Relaxed structures: Mg3HgS4

In Mg3HgS4, every Mg atom was replaced by Be, Sn or Pb. Each began in the structure of Mg3HgS4, and the atoms and the lattice relaxed within its symmetry.

Mg3HgS4 (P-43m), relaxed in PBEsol (GPAW):
{"group": "P-43m", "cell": {"a": 5.706}, "sites": [["Hg", "1a", 0, 0, 0], ["Mg", "3c", 0, 0.5, 0.5], ["S", "4e", 0.258, 0.258, 0.258]]}

Mg3HgS4 (P-43m), relaxed in optB88-vdW (VASP):
{"group": "P-43m", "cell": {"a": 5.742}, "sites": [["Hg", "1a", 0, 0, 0], ["Mg", "3c", 0, 0.5, 0.5], ["S", "4e", 0.2607, 0.2607, 0.2607]]}

Mg3HgS4 (P-43m), relaxed in r2SCAN-L (VASP):
{"group": "P-43m", "cell": {"a": 5.706}, "sites": [["Hg", "1a", 0, 0, 0], ["Mg", "3c", 0, 0.5, 0.5], ["S", "4e", 0.2611, 0.2611, 0.2611]]}

Mg3HgS4 (P-43m), relaxed in SCAN (GPAW):
{"group": "P-43m", "cell": {"a": 5.713}, "sites": [["Hg", "1a", 0, 0, 0], ["Mg", "3c", 0, 0.5, 0.5], ["S", "4e", 0.2588, 0.2588, 0.2588]]}

Mg3HgS4 (P-43m), relaxed in HSE06 (VASP):
{"group": "P-43m", "cell": {"a": 5.721}, "sites": [["Hg", "1a", 0, 0, 0], ["Mg", "3c", 0, 0.5, 0.5], ["S", "4e", 0.2585, 0.2585, 0.2585]]}

Mg3HgS4 (P-43m), relaxed in LC-ωPBE (VASP):
{"group": "P-43m", "cell": {"a": 5.669}, "sites": [["Hg", "1a", 0, 0, 0], ["Mg", "3c", 0, 0.5, 0.5], ["S", "4e", 0.257, 0.257, 0.257]]}

Be3HgS4 (P-43m), relaxed in r2SCAN (VASP):
{"group": "P-43m", "cell": {"a": 5.149}, "sites": [["Be", "3c", 0, 0.5, 0.5], ["Hg", "1a", 0, 0, 0], ["S", "4e", 0.2758, 0.2758, 0.2758]]}

Be3HgS4 (P-43m), relaxed in PBEsol (GPAW):
{"group": "P-43m", "cell": {"a": 5.122}, "sites": [["Be", "3c", 0, 0.5, 0.5], ["Hg", "1a", 0, 0, 0], ["S", "4e", 0.2761, 0.2761, 0.2761]]}

Be3HgS4 (P-43m), relaxed in r2SCAN-L (VASP):
{"group": "P-43m", "cell": {"a": 5.149}, "sites": [["Be", "3c", 0, 0.5, 0.5], ["Hg", "1a", 0, 0, 0], ["S", "4e", 0.2768, 0.2768, 0.2768]]}

Be3HgS4 (P-43m), relaxed in LC-ωPBE (VASP):
{"group": "P-43m", "cell": {"a": 5.1}, "sites": [["Be", "3c", 0, 0.5, 0.5], ["Hg", "1a", 0, 0, 0], ["S", "4e", 0.2743, 0.2743, 0.2743]]}

Sn3HgS4 (P-43m), unstable to distortion according to a learned potential, relaxed in PBEsol (GPAW):
{"group": "P-43m", "cell": {"a": 6.285}, "sites": [["Hg", "1a", 0, 0, 0], ["S", "4e", 0.2379, 0.2379, 0.2379], ["Sn", "3c", 0, 0.5, 0.5]]}

Sn3HgS4 (P-43m), unstable to distortion according to a learned potential, relaxed in r2SCAN-L (VASP):
{"group": "P-43m", "cell": {"a": 6.356}, "sites": [["Hg", "1a", 0, 0, 0], ["S", "4e", 0.2382, 0.2382, 0.2382], ["Sn", "3c", 0, 0.5, 0.5]]}

Sn3HgS4 (P-43m), unstable to distortion according to a learned potential, relaxed in HSE06 (VASP):
{"group": "P-43m", "cell": {"a": 6.354}, "sites": [["Hg", "1a", 0, 0, 0], ["S", "4e", 0.2369, 0.2369, 0.2369], ["Sn", "3c", 0, 0.5, 0.5]]}

Sn3HgS4 (P-43m), unstable to distortion according to a learned potential, relaxed in LC-ωPBE (VASP):
{"group": "P-43m", "cell": {"a": 6.299}, "sites": [["Hg", "1a", 0, 0, 0], ["S", "4e", 0.2346, 0.2346, 0.2346], ["Sn", "3c", 0, 0.5, 0.5]]}

Pb3HgS4 (P-43m), unstable to distortion according to a learned potential, relaxed in r2SCAN (VASP):
{"group": "P-43m", "cell": {"a": 6.433}, "sites": [["Hg", "1a", 0, 0, 0], ["Pb", "3c", 0, 0.5, 0.5], ["S", "4e", 0.2336, 0.2336, 0.2336]]}

Pb3HgS4 (P-43m), unstable to distortion according to a learned potential, relaxed in PBEsol (GPAW):
{"group": "P-43m", "cell": {"a": 6.371}, "sites": [["Hg", "1a", 0, 0, 0], ["Pb", "3c", 0, 0.5, 0.5], ["S", "4e", 0.2339, 0.2339, 0.2339]]}

Pb3HgS4 (P-43m), unstable to distortion according to a learned potential, relaxed in optB88-vdW (VASP):
{"group": "P-43m", "cell": {"a": 6.456}, "sites": [["Hg", "1a", 0, 0, 0], ["Pb", "3c", 0, 0.5, 0.5], ["S", "4e", 0.235, 0.235, 0.235]]}

Pb3HgS4 (P-43m), unstable to distortion according to a learned potential, relaxed in r2SCAN-L (VASP):
{"group": "P-43m", "cell": {"a": 6.443}, "sites": [["Hg", "1a", 0, 0, 0], ["Pb", "3c", 0, 0.5, 0.5], ["S", "4e", 0.235, 0.235, 0.235]]}

Pb3HgS4 (P-43m), unstable to distortion according to a learned potential, relaxed in SCAN (GPAW):
{"group": "P-43m", "cell": {"a": 6.406}, "sites": [["Hg", "1a", 0, 0, 0], ["Pb", "3c", 0, 0.5, 0.5], ["S", "4e", 0.2333, 0.2333, 0.2333]]}

Pb3HgS4 (P-43m), unstable to distortion according to a learned potential, relaxed in HSE06 (VASP):
{"group": "P-43m", "cell": {"a": 6.436}, "sites": [["Hg", "1a", 0, 0, 0], ["Pb", "3c", 0, 0.5, 0.5], ["S", "4e", 0.2337, 0.2337, 0.2337]]}

Pb3HgS4 (P-43m), unstable to distortion according to a learned potential, relaxed in LC-ωPBE (VASP):
{"group": "P-43m", "cell": {"a": 6.375}, "sites": [["Hg", "1a", 0, 0, 0], ["Pb", "3c", 0, 0.5, 0.5], ["S", "4e", 0.232, 0.232, 0.232]]}
